Relaxed crystal structures

Li4VBr6F (I-4m2), relaxed in r2SCAN+rVV10:
{"group": "I-4m2", "cell": {"a": 7.382, "c": 11.003}, "sites": [["Li", "8i", 0.2916, 0, 0.6522], ["V", "2a", 0, 0, 0], ["Br", "4e", 0, 0, 0.2341], ["Br", "8g", 0.2417, 0.2417, 0], ["F", "2c", 0, 0.5, 0.25]]}

VF2 (P42/mnm), relaxed in r2SCAN+rVV10:
{"group": "P4_2/mnm", "cell": {"a": 4.792, "c": 3.197}, "sites": [["V", "2a", 0, 0, 0], ["F", "4f", 0.3038, 0.3038, 0]]}

VBr2 (P312), relaxed in r2SCAN+rVV10:
{"group": "P312", "cell": {"a": 6.427, "c": 6.127}, "sites": [["V", "1a", 0, 0, 0], ["V", "1b", 0, 0, 0.5], ["V", "1c", "1/3", "2/3", 0], ["Br", "6l", 0.3337, 1.005, 0.247]]}

VBr2 (P312), relaxed in r2SCAN+U:
{"group": "P312", "cell": {"a": 6.534, "c": 6.275}, "sites": [["V", "1a", 0, 0, 0], ["V", "1b", 0, 0, 0.5], ["V", "1c", "1/3", "2/3", 0], ["Br", "6l", 0.3278, 0.0011, 0.245]]}

VF2 (P312), relaxed in r2SCAN+rVV10:
{"group": "P312", "cell": {"a": 4.919, "c": 5.368}, "sites": [["V", "1a", 0, 0, 0], ["V", "1b", 0, 0, 0.5], ["V", "1c", "1/3", "2/3", 0], ["F", "6l", 0.3153, -0.0112, 0.2424]]}

Li2V5F12 (P-3), relaxed in r2SCAN+rVV10:
{"group": "P-3", "cell": {"a": 5.045, "c": 10.035}, "sites": [["V", "1a", 0, 0, 0], ["V", "2c", 0, 0, 0.2759], ["V", "2d", "1/3", "2/3", 0.2501], ["Li", "2d", "1/3", "2/3", 0.5315], ["F", "6g", 0.305, 0.9928, 0.138], ["F", "6g", 0.0166, 0.6597, 0.3843]]}

Li2V5F12 (R-3), relaxed in r2SCAN+rVV10:
{"group": "R-3", "cell": {"a": 4.981, "c": 30.633}, "sites": [["V", "3a", 0, 0, 0], ["V", "6c", 0, 0, 0.0874], ["V", "6c", 0, 0, 0.4197], ["Li", "6c", 0, 0, 0.1789], ["F", "18f", 0.3096, 0.9832, 0.0448], ["F", "18f", 0.0023, 0.6757, 0.1278]]}

Li2V5F12 (R-3), relaxed in r2SCAN+U:
{"group": "R-3", "cell": {"a": 5.153, "c": 30.646}, "sites": [["V", "3a", 0, 0, 0], ["V", "6c", 0, 0, 0.0891], ["V", "6c", 0, 0, 0.4197], ["Li", "6c", 0, 0, 0.1837], ["F", "18f", 0.2909, 0.9698, 0.0459], ["F", "18f", 0.0016, 0.6711, 0.1267]]}

Li2V5F12 (R-3), relaxed in r2SCAN+rVV10:
{"group": "R-3", "cell": {"a": 5.08, "c": 28.538}, "sites": [["V", "3a", 0, 0, 0], ["V", "6c", 0, 0, 0.2524], ["V", "6c", 0, 0, 0.4192], ["Li", "6c", 0, 0, 0.1541], ["F", "18f", 0.3249, 0.9894, 0.0425], ["F", "18f", 0.9829, 0.6497, 0.126]]}

Li2V5F12 (C2/m), relaxed in r2SCAN+rVV10:
{"group": "C2/m", "cell": {"a": 5.274, "b": 8.887, "c": 9.612, "beta": 102.54}, "sites": [["V", "2a", 0, 0, 0], ["V", "8j", 0.0978, 0.3345, 0.2446], ["Li", "4i", 0.1808, 0, 0.4247], ["F", "4i", 0.3767, 0, 0.1227], ["F", "8j", 0.8842, 0.165, 0.1261], ["F", "4i", 0.8099, 0, 0.3769], ["F", "8j", 0.3164, 0.169, 0.3628]]}

VF2 (P312), relaxed in r2SCAN+rVV10:
{"group": "P312", "cell": {"a": 5.061, "c": 10.007}, "sites": [["V", "1a", 0, 0, 0], ["V", "1c", "1/3", "2/3", 0], ["V", "2g", 0, 0, 0.2625], ["V", "1d", "1/3", "2/3", 0.5], ["V", "1f", "2/3", "1/3", 0.5], ["F", "6l", 0.3094, 0.9826, 0.1271], ["F", "6l", -0.0005, 0.6678, 0.3823]]}
